Relaxed structures from a DFT study of these cases:
- the reaction Ru(EtCp)2 → Ru(EtCp)* + EtCp* (Ru(EtCp)2 = bis(ethylcyclopentadienyl)ruthenium) on hydroxylated monoclinic ZrO2(-111), with 4.5 bridging OH per nm²
- the reaction O-H* + Ru(EtCp)2 → O-Ru(EtCp)* + EtCpH (Ru(EtCp)2 = bis(ethylcyclopentadienyl)ruthenium) on hydroxylated monoclinic ZrO2(-111), with 4.5 bridging OH per nm²
- bis(ethylcyclopentadienyl)ruthenium adsorbed on hydroxylated monoclinic ZrO2(-111), with 4.5 bridging OH per nm²

They can include metastable forms and reference structures, such as a clean host or a free molecule. Learned potentials proposed many of the starting structures, and made any amorphous part.

A slab (C14H30O78RuZr36), relaxed in r2SCAN+rVV10 with the first 45 atoms held:
159
Lattice="11.9703 0 0 -4.9808 11.1149 0 0 0 32.5" pbc="T T F"
H 0.136 2.003 6.001
H 6.455 5.707 6.001
H 0.808 9.414 6
H 7.439 2.71 6.131
H 1.79 6.416 6.131
H -3.862 10.115 6.135
O -0.314 2.757 6.399
O 6.005 6.461 6.4
O 0.357 10.167 6.4
O 7.946 3.331 6.665
O 2.297 7.037 6.664
O -3.355 10.739 6.665
O 10.665 0.424 7.316
O 5.014 4.129 7.315
O -0.636 7.834 7.316
O 4.15 0.677 7.63
O 8.146 0.699 7.563
Zr 9.684 2.355 7.648
O -1.501 4.382 7.631
O 2.496 4.404 7.561
Zr 4.033 6.059 7.648
O -3.154 8.109 7.562
O 4.819 8.087 7.63
Zr -1.617 9.764 7.648
Zr 3.741 2.632 8.046
Zr -1.91 6.337 8.046
Zr 4.411 10.042 8.046
Zr 6.226 0.108 8.101
Zr 0.575 3.813 8.1
Zr 6.894 7.518 8.101
O 1.75 2.014 8.175
O 8.07 5.719 8.178
O 2.42 9.424 8.178
Zr 0.501 0.4 8.405
Zr 6.821 4.106 8.405
Zr 1.17 7.811 8.405
O 5.89 2.14 8.743
O 0.24 5.845 8.743
O 6.559 9.55 8.743
O -0.659 2.231 9.026
O 5.661 5.936 9.027
O 0.01 9.641 9.027
O 8.57 3.07 9.241
O 2.919 6.775 9.241
O -2.731 10.48 9.24
O 3.801 3.022 9.986
O -1.851 6.74 9.997
O 4.472 10.43 9.982
O 6.688 0.199 10.304
O 1.029 3.897 10.322
O 7.362 7.6 10.319
O 0.248 0.316 10.544
O 6.568 4.03 10.549
O 0.908 7.724 10.543
Zr 5.563 2.034 10.845
Zr 6.237 9.436 10.844
Zr -0.115 5.753 10.892
O 4.238 0.472 10.988
O -1.414 4.177 11.008
O 4.915 7.872 11.005
Zr 0.4 9.746 11.121
Zr -0.277 2.343 11.164
Zr 6.043 6.058 11.172
Zr 8.616 3.563 11.261
Zr 2.972 7.248 11.255
Zr -2.681 10.972 11.26
O 9.744 1.733 11.42
O 4.101 5.423 11.424
O -1.542 9.158 11.456
Zr 8.434 0.163 11.576
Zr 2.77 3.86 11.579
Zr -2.839 7.561 11.612
O 1.784 1.871 11.89
O 8.096 5.601 11.91
O 2.46 9.279 11.853
O 7.303 1.998 12.1
O 1.649 5.686 12.104
O -3.992 9.393 12.1
O 4.536 2.869 12.449
O 5.22 10.29 12.432
O -1.117 6.613 12.505
O 0.515 10.348 13.109
O -0.21 2.863 13.173
O 6.101 6.598 13.208
O 8.987 3.659 13.386
O 3.311 7.319 13.377
O -2.321 11.085 13.443
O 8.109 0.064 13.683
O 2.454 3.747 13.693
O -3.173 7.509 13.761
Zr 1.518 1.797 14.04
Zr 7.842 5.496 14.038
Zr 2.212 9.169 13.983
O 0.258 0.183 14.226
O 6.58 3.909 14.249
O 0.904 7.606 14.236
Zr 7.79 2.11 14.321
Zr 2.073 5.777 14.313
Zr -3.497 9.505 14.295
Zr 4.587 3.271 14.386
Zr 5.228 10.715 14.38
Zr -1.073 7.052 14.569
Zr -0.515 11.031 14.66
O 5.863 1.533 14.813
O 9.836 1.542 14.802
Zr -1.333 3.589 14.75
O 0.165 5.179 14.766
O 4.178 5.223 14.81
Zr 4.935 7.216 14.795
O -1.484 9.132 14.914
O 6.479 8.943 14.984
O 3.984 9.12 14.994
O 3.337 1.72 15.117
O -2.338 5.46 15.084
O 1.113 10.003 15.664
O 0.346 2.565 15.756
O 6.709 6.276 15.771
O 8.647 3.154 16.036
O 2.948 6.839 16.019
H 0.088 1.781 16.258
H 7.218 6.892 16.312
H 0.746 9.342 16.296
H 2.447 7.565 16.407
O -3.546 9.986 16.354
H 8.19 3.895 16.45
H -0.157 6.033 16.935
H -2.861 9.604 16.948
Ru 6.474 9.745 16.936
H 3.629 10.48 17.007
C -0.586 6.99 17.206
H 5.051 0.419 17.329
H -2.746 6.496 17.388
C -1.943 7.2 17.559
C 4.499 10.299 17.621
H 3.315 0.371 17.732
H 10.439 1.199 17.731
C 0.155 8.089 17.741
H 1.235 8.147 17.829
C 10.461 0.156 18.02
C 4.325 0.384 18.149
H 4.343 8.114 18.074
C 4.872 9.051 18.18
C -2.028 8.413 18.26
C -0.73 8.97 18.374
H 4.439 1.32 18.703
H -2.921 8.808 18.73
H 1.013 0.971 18.882
C 6.443 10.651 18.882
C 6.074 9.272 18.951
C -0.397 10.273 19.034
H 0.653 10.273 19.344
H 6.632 8.505 19.471
C 0.59 0.224 19.561
H -3.594 10.619 19.766
H -0.988 10.373 19.952
H -0.623 1.643 20.673
C 0.151 0.898 20.863
H 0.993 1.399 21.341
H 11.717 0.165 21.563

A slab (C7H20O78RuZr36), relaxed in r2SCAN+rVV10 with the first 45 atoms held:
142
Lattice="11.9703 0 0 -4.9808 11.1149 0 0 0 32.5" pbc="T T F"
H 0.136 2.003 6.001
H 6.455 5.707 6.001
H 0.808 9.414 6
H 7.439 2.71 6.131
H 1.79 6.416 6.131
H -3.862 10.115 6.135
O -0.314 2.757 6.399
O 6.005 6.461 6.4
O 0.357 10.167 6.4
O 7.946 3.331 6.665
O 2.297 7.037 6.664
O -3.355 10.739 6.665
O 10.665 0.424 7.316
O 5.014 4.129 7.315
O -0.636 7.834 7.316
O 4.15 0.677 7.63
O 8.146 0.699 7.563
Zr 9.684 2.355 7.648
O -1.501 4.382 7.631
O 2.496 4.404 7.561
Zr 4.033 6.059 7.648
O -3.154 8.109 7.562
O 4.819 8.087 7.63
Zr -1.617 9.764 7.648
Zr 3.741 2.632 8.046
Zr -1.91 6.337 8.046
Zr 4.411 10.042 8.046
Zr 6.226 0.108 8.101
Zr 0.575 3.813 8.1
Zr 6.894 7.518 8.101
O 1.75 2.014 8.175
O 8.07 5.719 8.178
O 2.42 9.424 8.178
Zr 0.501 0.4 8.405
Zr 6.821 4.106 8.405
Zr 1.17 7.811 8.405
O 5.89 2.14 8.743
O 0.24 5.845 8.743
O 6.559 9.55 8.743
O -0.659 2.231 9.026
O 5.661 5.936 9.027
O 0.01 9.641 9.027
O 8.57 3.07 9.241
O 2.919 6.775 9.241
O -2.731 10.48 9.24
O 3.797 3.014 9.987
O -1.852 6.72 9.988
O 4.467 10.427 9.987
O 6.685 0.194 10.316
O 1.035 3.9 10.318
O 7.356 7.606 10.316
O 0.242 0.315 10.545
O 6.562 4.02 10.546
O 0.912 7.726 10.546
Zr 5.562 2.029 10.842
Zr -0.089 5.737 10.844
Zr 6.232 9.44 10.844
O 4.246 0.463 11.01
O -1.404 4.169 11.011
O 4.914 7.876 11.003
Zr -0.284 2.34 11.169
Zr 6.038 6.045 11.169
Zr 0.386 9.75 11.171
Zr 8.618 3.559 11.266
Zr 2.971 7.263 11.263
Zr -2.682 10.965 11.263
O 9.742 1.728 11.423
O 4.092 5.43 11.425
O -1.557 9.136 11.422
Zr 8.424 0.161 11.583
Zr 2.774 3.864 11.583
Zr -2.876 7.57 11.585
O 1.777 1.874 11.886
O 8.099 5.582 11.885
O 2.446 9.286 11.886
O 7.301 1.992 12.109
O 1.653 5.701 12.11
O -3.999 9.406 12.112
O 4.536 2.874 12.439
O -1.108 6.586 12.44
O 5.205 10.294 12.435
O -0.221 2.842 13.195
O 6.095 6.556 13.182
O 0.445 10.255 13.199
O 8.993 3.66 13.399
O 3.354 7.37 13.404
O -2.306 11.069 13.4
O 8.095 0.051 13.691
O 2.448 3.755 13.688
O -3.197 7.463 13.686
Zr 1.53 1.781 14.024
Zr 7.842 5.503 14.029
Zr 2.202 9.191 14.025
O 6.589 3.881 14.229
O 0.937 7.594 14.243
O 0.27 0.185 14.265
Zr 7.766 2.086 14.326
Zr 2.115 5.792 14.319
Zr -3.54 9.493 14.338
Zr 4.605 3.266 14.373
Zr -1.049 6.966 14.379
Zr 5.267 10.669 14.373
O 9.844 1.52 14.793
Zr -1.35 3.539 14.781
O 4.179 5.22 14.814
Zr 4.99 7.248 14.796
O -1.459 8.926 14.807
O 6.497 8.915 14.825
Zr -0.682 10.946 14.788
O 5.848 1.501 14.897
O 0.202 5.201 14.875
O 3.33 1.768 15.123
O -2.315 5.456 15.106
O 3.99 9.178 15.134
O 6.739 6.318 15.71
O 0.399 2.572 15.768
O 1.066 9.973 15.771
O 8.637 3.11 16.049
O 2.946 6.839 16.047
O -2.653 10.554 16.037
H 0.907 3.237 16.245
H 1.581 10.626 16.256
H 1.871 0.197 16.421
H 2.479 7.606 16.398
H 8.158 3.84 16.472
H 4.927 3.125 17.404
Ru 6.449 5.554 17.405
H 3.71 5.505 17.884
C 5.29 3.92 18.044
H 4.993 8.386 17.99
C 4.628 5.156 18.339
H 3.461 7.784 18.62
H 7.282 3.132 18.699
C 6.528 3.902 18.766
C 4.429 8.197 18.906
C 5.463 5.902 19.251
H 4.256 9.154 19.398
C 6.621 5.108 19.513
C 5.188 7.252 19.83
H 7.463 5.415 20.115
H 6.142 7.7 20.124
H 4.618 7.11 20.756

A slab (C7H20O78RuZr36), relaxed in r2SCAN+rVV10 with the first 45 atoms held:
142
Lattice="11.9703 0 0 -4.9808 11.1149 0 0 0 32.5" pbc="T T F"
H 0.136 2.003 6.001
H 6.455 5.707 6.001
H 0.808 9.414 6
H 7.439 2.71 6.131
H 1.79 6.416 6.131
H -3.862 10.115 6.135
O -0.314 2.757 6.399
O 6.005 6.461 6.4
O 0.357 10.167 6.4
O 7.946 3.331 6.665
O 2.297 7.037 6.664
O -3.355 10.739 6.665
O 10.665 0.424 7.316
O 5.014 4.129 7.315
O -0.636 7.834 7.316
O 4.15 0.677 7.63
O 8.146 0.699 7.563
Zr 9.684 2.355 7.648
O -1.501 4.382 7.631
O 2.496 4.404 7.561
Zr 4.033 6.059 7.648
O -3.154 8.109 7.562
O 4.819 8.087 7.63
Zr -1.617 9.764 7.648
Zr 3.741 2.632 8.046
Zr -1.91 6.337 8.046
Zr 4.411 10.042 8.046
Zr 6.226 0.108 8.101
Zr 0.575 3.813 8.1
Zr 6.894 7.518 8.101
O 1.75 2.014 8.175
O 8.07 5.719 8.178
O 2.42 9.424 8.178
Zr 0.501 0.4 8.405
Zr 6.821 4.106 8.405
Zr 1.17 7.811 8.405
O 5.89 2.14 8.743
O 0.24 5.845 8.743
O 6.559 9.55 8.743
O -0.659 2.231 9.026
O 5.661 5.936 9.027
O 0.01 9.641 9.027
O 8.57 3.07 9.241
O 2.919 6.775 9.241
O -2.731 10.48 9.24
O 3.8 3.029 9.979
O -1.853 6.725 9.991
O 4.478 10.437 9.99
O 6.682 0.193 10.31
O 1.034 3.902 10.309
O 7.358 7.61 10.321
O 0.238 0.309 10.54
O 6.561 4.023 10.546
O 0.917 7.732 10.548
Zr 5.553 2.031 10.842
Zr -0.09 5.742 10.841
Zr 6.229 9.44 10.86
O 4.24 0.456 10.994
O -1.406 4.174 11.004
O 4.913 7.882 10.987
Zr -0.279 2.333 11.128
Zr 6.048 6.044 11.183
Zr 0.386 9.751 11.17
Zr 8.613 3.581 11.276
Zr 2.979 7.274 11.263
Zr -2.68 10.955 11.257
O 9.753 1.738 11.444
O 4.102 5.435 11.446
O -1.559 9.131 11.432
Zr 8.432 0.166 11.571
Zr 2.778 3.864 11.576
Zr -2.886 7.555 11.602
O 1.772 1.868 11.866
O 8.1 5.588 11.898
O 2.456 9.306 11.885
O 7.303 1.985 12.079
O 1.659 5.708 12.1
O -4.002 9.403 12.126
O 4.481 2.828 12.427
O -1.108 6.582 12.447
O 5.215 10.313 12.47
O -0.194 2.869 13.152
O 6.122 6.653 13.173
O 0.458 10.271 13.193
O 9.004 3.649 13.422
O 3.364 7.407 13.394
O -2.317 11.072 13.396
O 8.131 0.101 13.694
O 2.439 3.754 13.685
O -3.193 7.46 13.718
Zr 1.563 1.776 14.007
O 6.516 3.89 13.956
Zr 2.219 9.206 14.023
Zr 7.824 5.506 14.117
O 0.941 7.621 14.231
O 0.239 0.23 14.267
Zr 7.698 2.118 14.267
Zr 2.14 5.828 14.288
Zr -3.552 9.501 14.341
Zr 4.581 3.289 14.369
Zr -1.045 6.984 14.381
Zr 5.245 10.743 14.413
Zr -1.248 3.587 14.668
O 4.156 5.255 14.748
O 5.818 1.506 14.837
O 0.231 5.215 14.839
Zr 5.044 7.261 14.794
O -1.458 8.943 14.803
Zr -0.68 10.953 14.776
O 6.499 8.96 14.864
O 9.728 1.659 15.034
O 3.318 1.758 15.119
O -2.263 5.436 15.103
O 4.005 9.229 15.128
O 0.425 2.599 15.74
O 6.649 6.143 15.677
O 1.073 9.996 15.766
O 7.904 3.424 16.039
O 2.95 6.888 16.018
O -2.675 10.561 16.031
H 0.94 3.273 16.197
H 1.59 10.643 16.257
H 1.847 0.2 16.419
H 2.476 7.641 16.389
H 8.447 3.051 16.741
Ru 6.296 4.538 16.969
H 3.856 3.003 17.154
H 6.187 7.833 17.452
H 3.74 5.676 17.578
C 4.569 3.594 17.718
C 4.485 5.007 17.986
H 4.527 7.832 18.086
H 6.035 2.03 18.38
C 5.711 3.06 18.395
C 5.583 7.873 18.362
C 5.617 5.369 18.774
H 5.765 8.838 18.838
C 6.378 4.155 19.02
C 5.963 6.727 19.294
H 7.036 6.76 19.502
H 7.298 4.102 19.587
H 5.461 6.856 20.262

A slab (C7H20O78RuZr36), relaxed in r2SCAN+rVV10 with the first 45 atoms held:
142
Lattice="11.9703 0 0 -4.9808 11.1149 0 0 0 32.5" pbc="T T F"
H 0.136 2.003 6.001
H 6.455 5.707 6.001
H 0.808 9.414 6
H 7.439 2.71 6.131
H 1.79 6.416 6.131
H -3.862 10.115 6.135
O -0.314 2.757 6.399
O 6.005 6.461 6.4
O 0.357 10.167 6.4
O 7.946 3.331 6.665
O 2.297 7.037 6.664
O -3.355 10.739 6.665
O 10.665 0.424 7.316
O 5.014 4.129 7.315
O -0.636 7.834 7.316
O 4.15 0.677 7.63
O 8.146 0.699 7.563
Zr 9.684 2.355 7.648
O -1.501 4.382 7.631
O 2.496 4.404 7.561
Zr 4.033 6.059 7.648
O -3.154 8.109 7.562
O 4.819 8.087 7.63
Zr -1.617 9.764 7.648
Zr 3.741 2.632 8.046
Zr -1.91 6.337 8.046
Zr 4.411 10.042 8.046
Zr 6.226 0.108 8.101
Zr 0.575 3.813 8.1
Zr 6.894 7.518 8.101
O 1.75 2.014 8.175
O 8.07 5.719 8.178
O 2.42 9.424 8.178
Zr 0.501 0.4 8.405
Zr 6.821 4.106 8.405
Zr 1.17 7.811 8.405
O 5.89 2.14 8.743
O 0.24 5.845 8.743
O 6.559 9.55 8.743
O -0.659 2.231 9.026
O 5.661 5.936 9.027
O 0.01 9.641 9.027
O 8.57 3.07 9.241
O 2.919 6.775 9.241
O -2.731 10.48 9.24
O 3.797 3.017 9.986
O -1.853 6.719 9.987
O 4.468 10.424 9.988
O 6.686 0.196 10.317
O 1.034 3.899 10.315
O 7.355 7.606 10.318
O 0.243 0.316 10.546
O 6.561 4.02 10.546
O 0.911 7.725 10.547
Zr 5.563 2.03 10.844
Zr -0.087 5.734 10.841
Zr 6.231 9.442 10.844
O 4.244 0.466 11.004
O -1.405 4.168 11.01
O 4.915 7.874 11.011
Zr -0.284 2.34 11.171
Zr 6.035 6.045 11.17
Zr 0.388 9.75 11.169
Zr 8.619 3.555 11.263
Zr 2.968 7.265 11.266
Zr -2.678 10.969 11.263
O 9.744 1.726 11.422
O 4.092 5.433 11.423
O -1.558 9.136 11.425
Zr 8.425 0.16 11.586
Zr 2.774 3.866 11.582
Zr -2.877 7.568 11.583
O 1.776 1.876 11.887
O 8.096 5.578 11.885
O 2.449 9.287 11.887
O 7.302 1.996 12.112
O 1.65 5.696 12.108
O -3.997 9.407 12.111
O 4.535 2.885 12.435
O -1.115 6.577 12.437
O 5.214 10.292 12.442
O -0.225 2.845 13.199
O 6.098 6.546 13.195
O 0.447 10.263 13.181
O 8.994 3.658 13.4
O 3.343 7.365 13.4
O -2.297 11.078 13.404
O 8.104 0.052 13.687
O 2.445 3.756 13.691
O -3.205 7.458 13.686
Zr 1.532 1.782 14.026
Zr 7.849 5.485 14.024
Zr 2.19 9.209 14.033
O 0.937 7.585 14.224
O 0.271 0.183 14.254
Zr 7.761 2.082 14.337
O 6.59 3.889 14.267
Zr 2.117 5.791 14.325
Zr -3.533 9.497 14.317
Zr 4.597 3.26 14.373
Zr -1.045 6.969 14.369
Zr 5.272 10.67 14.381
O 5.827 1.504 14.818
O 9.842 1.516 14.806
Zr -1.353 3.535 14.789
O 4.193 5.225 14.795
Zr 4.97 7.244 14.781
O -1.47 8.924 14.799
Zr -0.658 10.957 14.793
O 0.2 5.208 14.904
O 6.524 8.905 14.877
O 3.32 1.769 15.134
O -2.32 5.472 15.119
O 4.007 9.162 15.106
O 1.086 10.023 15.716
O 0.396 2.566 15.771
O 6.719 6.277 15.769
O 8.65 3.144 16.036
O 2.982 6.819 16.048
O -2.685 10.534 16.054
H 7.224 6.943 16.247
H 0.911 3.222 16.253
H 1.821 0.179 16.411
H 8.195 3.901 16.422
H 2.504 7.552 16.467
H -0.118 6.526 17.334
Ru 0.77 9.234 17.399
H -1.933 8.573 17.509
C -0.067 7.393 17.981
C -1.031 8.448 18.092
H -1.732 11.074 18.569
C 1.014 7.697 18.874
H 1.922 7.122 18.972
C -0.537 9.405 19.049
C -1.232 10.661 19.449
C 0.716 8.918 19.537
H 4.487 0.28 19.781
H 1.362 9.436 20.229
H -3.017 9.694 20.219
C -2.261 10.406 20.555
H 2.214 0.218 20.83
H -1.786 9.997 21.448

A slab (C7H20O78RuZr36), relaxed in r2SCAN+rVV10 with the first 45 atoms held:
142
Lattice="11.9703 0 0 -4.9808 11.1149 0 0 0 32.5" pbc="T T F"
H 0.136 2.003 6.001
H 6.455 5.707 6.001
H 0.808 9.414 6
H 7.439 2.71 6.131
H 1.79 6.416 6.131
H -3.862 10.115 6.135
O -0.314 2.757 6.399
O 6.005 6.461 6.4
O 0.357 10.167 6.4
O 7.946 3.331 6.665
O 2.297 7.037 6.664
O -3.355 10.739 6.665
O 10.665 0.424 7.316
O 5.014 4.129 7.315
O -0.636 7.834 7.316
O 4.15 0.677 7.63
O 8.146 0.699 7.563
Zr 9.684 2.355 7.648
O -1.501 4.382 7.631
O 2.496 4.404 7.561
Zr 4.033 6.059 7.648
O -3.154 8.109 7.562
O 4.819 8.087 7.63
Zr -1.617 9.764 7.648
Zr 3.741 2.632 8.046
Zr -1.91 6.337 8.046
Zr 4.411 10.042 8.046
Zr 6.226 0.108 8.101
Zr 0.575 3.813 8.1
Zr 6.894 7.518 8.101
O 1.75 2.014 8.175
O 8.07 5.719 8.178
O 2.42 9.424 8.178
Zr 0.501 0.4 8.405
Zr 6.821 4.106 8.405
Zr 1.17 7.811 8.405
O 5.89 2.14 8.743
O 0.24 5.845 8.743
O 6.559 9.55 8.743
O -0.659 2.231 9.026
O 5.661 5.936 9.027
O 0.01 9.641 9.027
O 8.57 3.07 9.241
O 2.919 6.775 9.241
O -2.731 10.48 9.24
O 3.798 3.025 9.984
O -1.858 6.713 9.992
O 4.469 10.419 9.988
O 6.687 0.196 10.309
O 1.034 3.903 10.322
O 7.359 7.603 10.323
O 0.244 0.31 10.549
O 6.564 4.024 10.548
O 0.913 7.725 10.545
Zr 5.56 2.028 10.84
Zr -0.091 5.737 10.848
Zr 6.238 9.437 10.846
O 4.241 0.468 10.994
O -1.404 4.166 11.026
O 4.914 7.876 11.021
Zr -0.283 2.334 11.17
Zr 6.035 6.048 11.167
Zr 0.393 9.75 11.159
Zr 8.619 3.549 11.263
Zr 2.963 7.275 11.273
Zr -2.677 10.962 11.267
O 9.74 1.721 11.413
O 4.086 5.439 11.428
O -1.558 9.134 11.417
Zr 8.421 0.15 11.58
Zr 2.772 3.871 11.58
Zr -2.861 7.566 11.598
O 1.784 1.872 11.882
O 8.096 5.58 11.903
O 2.443 9.292 11.89
O 7.298 1.99 12.106
O 1.641 5.711 12.132
O -3.995 9.391 12.123
O 4.531 2.886 12.428
O -1.081 6.603 12.442
O 5.215 10.289 12.439
O -0.232 2.795 13.198
O 6.086 6.545 13.196
O 0.441 10.275 13.153
O 8.983 3.636 13.401
O 3.277 7.364 13.421
O -2.3 11.058 13.406
O 8.108 0.057 13.687
O 2.436 3.749 13.687
O -3.174 7.46 13.728
Zr 1.539 1.768 14.02
Zr 7.812 5.474 14.025
Zr 2.163 9.267 14.083
O 0.278 0.166 14.258
Zr 7.766 2.075 14.333
O 6.584 3.888 14.281
Zr 2.129 5.782 14.335
Zr -3.527 9.504 14.343
Zr 4.587 3.259 14.362
Zr -1.108 6.862 14.425
Zr 5.28 10.658 14.376
O 0.916 7.609 14.504
O 5.822 1.519 14.787
O 9.852 1.495 14.804
Zr -1.355 3.489 14.787
O 0.17 5.14 14.819
O 4.184 5.219 14.756
Zr 4.952 7.25 14.789
O -1.362 8.894 14.847
Zr -0.607 10.996 14.793
O 6.535 8.904 14.875
O 3.318 1.783 15.139
O -2.376 5.404 15.146
O 4.012 9.165 15.107
O 1.045 10.058 15.647
O 0.398 2.531 15.772
O 6.69 6.281 15.772
O 8.635 3.086 16.049
O -2.671 10.527 16.043
O 3.078 6.804 16.055
H 0.917 3.163 16.279
H 7.195 6.946 16.253
H 1.844 0.17 16.415
H 8.18 3.847 16.427
H 2.589 7.555 16.426
Ru 0.076 8.4 16.427
H -1.699 6.295 17.495
H 0.974 5.954 17.646
C -0.974 7.051 17.759
C 0.438 6.865 17.872
H -2.198 8.918 18.034
C -1.242 8.419 18.098
C 1.04 8.09 18.305
C -0.014 9.068 18.437
H 1.046 10.9 18.353
H -0.701 11.068 18.449
H 2.086 8.246 18.53
C 0.15 10.497 18.834
C 0.247 10.662 20.352
H 5.351 0.597 20.621
H 1.1 10.109 20.749
H -0.651 10.286 20.844

A slab (C14H30O78RuZr36), relaxed in r2SCAN+rVV10 with the first 45 atoms held:
159
Lattice="11.9703 0 0 -4.9808 11.1149 0 0 0 32.5" pbc="T T F"
H 0.136 2.003 6.001
H 6.455 5.707 6.001
H 0.808 9.414 6
H 7.439 2.711 6.131
H 1.79 6.416 6.131
H -3.862 10.115 6.135
O -0.314 2.757 6.399
O 6.005 6.461 6.4
O 0.357 10.167 6.4
O 7.946 3.331 6.665
O 2.297 7.037 6.664
O -3.355 10.739 6.665
O 10.665 0.424 7.316
O 5.014 4.129 7.315
O -0.636 7.834 7.316
O 4.149 0.677 7.63
O 8.146 0.699 7.563
Zr 9.684 2.355 7.648
O -1.501 4.382 7.631
O 2.496 4.404 7.561
Zr 4.033 6.059 7.648
O -3.155 8.109 7.562
O 4.819 8.087 7.63
Zr -1.617 9.764 7.648
Zr 3.741 2.632 8.046
Zr -1.91 6.337 8.046
Zr 4.411 10.042 8.046
Zr 6.226 0.108 8.101
Zr 0.575 3.813 8.1
Zr 6.894 7.518 8.101
O 1.751 2.014 8.175
O 8.07 5.719 8.178
O 2.42 9.424 8.178
Zr 0.501 0.4 8.405
Zr 6.821 4.106 8.405
Zr 1.17 7.811 8.405
O 5.89 2.14 8.743
O 0.24 5.845 8.743
O 6.559 9.55 8.743
O -0.659 2.231 9.026
O 5.661 5.936 9.027
O 0.01 9.641 9.027
O 8.57 3.07 9.241
O 2.919 6.775 9.241
O -2.731 10.48 9.241
O 3.793 3.009 9.978
O -1.862 6.698 9.992
O 4.471 10.424 9.996
O 6.69 0.188 10.316
O 1.02 3.904 10.308
O 7.354 7.594 10.333
O 0.24 0.314 10.544
O 6.57 4.021 10.543
O 0.914 7.727 10.545
Zr 5.563 2.027 10.84
Zr -0.093 5.735 10.842
Zr 6.223 9.448 10.869
O 4.251 0.468 11.029
O 4.923 7.876 11.036
O -1.407 4.164 11.057
Zr -0.277 2.335 11.166
Zr 6.041 6.037 11.172
Zr 0.392 9.746 11.165
Zr -2.679 10.963 11.248
Zr 8.618 3.539 11.281
Zr 2.97 7.265 11.259
O 9.746 1.727 11.44
O 4.083 5.446 11.387
O -1.567 9.13 11.396
Zr 8.441 0.149 11.599
Zr 2.774 3.881 11.562
Zr -2.877 7.562 11.593
O 1.784 1.883 11.855
O 8.102 5.546 11.924
O 2.463 9.29 11.891
O 7.294 1.985 12.102
O 1.642 5.702 12.105
O -3.99 9.404 12.108
O 4.559 2.968 12.4
O -1.101 6.604 12.441
O 5.225 10.309 12.48
O -0.232 2.802 13.205
O 6.074 6.459 13.208
O 0.43 10.16 13.178
O 3.322 7.34 13.387
O -2.3 11.077 13.378
O 8.936 3.606 13.505
O 8.153 0.063 13.716
O 2.444 3.753 13.659
O -3.226 7.447 13.693
Zr 1.546 1.77 13.997
Zr 2.175 9.182 14.024
Zr 7.82 5.46 14.064
O 0.253 0.183 14.192
Zr 7.684 2.031 14.35
Zr 2.13 5.792 14.326
O 0.94 7.587 14.317
Zr -3.55 9.495 14.304
Zr 4.554 3.249 14.351
Zr -1.06 6.976 14.376
O 5.675 1.435 14.513
O 6.59 3.849 14.523
Zr 5.275 10.665 14.472
Zr -1.262 3.588 14.795
O 4.171 5.221 14.794
Zr 4.953 7.236 14.79
O -1.477 8.918 14.781
O 6.496 8.898 14.788
Zr -0.693 10.954 14.758
O 0.197 5.207 14.855
O 9.782 1.631 15.065
O -2.326 5.46 15.097
O 3.994 9.131 15.067
O 3.29 1.79 15.156
O 0.5 2.567 15.701
O 1.096 10.081 15.735
O 6.722 6.355 15.781
O 3.02 6.842 16.041
O -2.662 10.552 16.002
H 1.638 10.78 16.141
H 7.189 7.078 16.215
H 1.876 0.179 16.428
H 11.686 0.465 16.427
O 7.498 1.48 16.402
H 1.009 3.006 16.386
H 2.589 7.602 16.448
H 3.962 10.971 16.621
H 6.731 1.875 16.827
Ru 9.34 2.291 17.124
H -0.803 4.657 17.098
H 6.23 3.826 17.165
C 6.13 11.063 17.185
H 8.515 5.157 17.254
C 9.672 0.092 17.394
C -1.528 4.067 17.653
C 9.043 4.377 17.776
C 6.077 4.088 18.216
H 6.212 5.169 18.264
C 6.669 10.44 18.286
C -1.206 2.995 18.547
H 5.043 3.872 18.49
H -4.244 10.285 18.472
H -0.238 2.548 18.708
C 8.486 3.459 18.722
C 4.428 10.536 18.654
C 7.05 3.361 19.139
H 3.438 10.36 19.058
H 6.788 2.3 19.228
C 9.543 2.632 19.21
C 5.611 10.096 19.199
H 9.429 1.813 19.904
H 6.957 3.768 20.152
H 6.424 8.53 20.394
C 5.806 9.427 20.521
H 4.838 9.088 20.902
H -4.527 10.687 21.196
C 6.471 10.343 21.552
H 10.836 0.112 21.734
H 6.62 9.83 22.505
